Tetragonal ScCo2Al5 from first principles

ScCo2Al5 was built from HfCo2Al5 (I4/mmm; itself a constructed crystal) by replacing Hf by Sc.

Method
The geometry is from PBEsol (VASP, 500 eV cutoff) under symmetry constraints. Single-point runs followed with r2SCAN (GPAW). Values from the machine-learned potential PET-OMat-S follow a separate relaxation.

Computing times, on virtual CPUs of a shared Intel Xeon server
Method | k-points | One run
PBEsol (VASP) | 10×10×10 | not given
r2SCAN (GPAW) | 10×10×10 | 29 min on 6 CPUs
PET-OMat-S | n/a | under 1 s on 1 CPU
PBEsol+DMFT (w2dynamics) | 10×10×10 | not given
One run is the wall time to compute the 8-atom cell from scratch, at fixed geometry with those k-points, plus any analysis of its bands, orbitals and charges, which differs between methods. DMFT's k-points and times are for primitive cells, which can have fewer atoms, and one run covers its bands and all the iterations of its loop.

The properties listed below are for a state with no moment on Co. The density of states is a broadened average over interpolated bands, and can be 20% or more from the value at the Fermi level itself.

Properties
Property | PBEsol | PET-OMat-S | r2SCAN
Formation energy (eV/atom) | −0.517 | −0.500 | n/a
Volume per atom (Å³) | 14.25 | 14.57 | n/a
Bulk modulus (GPa) | n/a | 107 | n/a
Density of states at E_F (states/eV per atom) | 0.55 | n/a | 0.48

It has no band gap in PBEsol, and the states at the Fermi level are mainly Co d. Dynamical mean-field theory (PBEsol+DMFT in w2dynamics; U = 7.3 eV and J = 0.88 eV on Co d) describes the paramagnet at 600 K. Such results depend on U and J. The paramagnet is a Fermi liquid. It has a mass enhancement of 1.2 and no large unscreened d moment.

Stability
At 0 K, PET-OMat-S finds no imaginary vibration in a supercell of 32 atoms.

Structure
The crystal is tetragonal (I4/mmm). Its primitive cell in POSCAR format:
ScCo2Al5
1.0
0 -3.9543 0
-3.9543 0 0
1.9772 -1.9772 -7.2927
Al Co Sc
5 2 1
Direct
0.5 0.5 0
0.6499 0.8501 0.7002
0.3501 0.1499 0.2998
0.1499 0.3501 0.7002
0.8501 0.6499 0.2998
0.2405 0.7595 0.5191
0.7595 0.2405 0.4809
0 0 0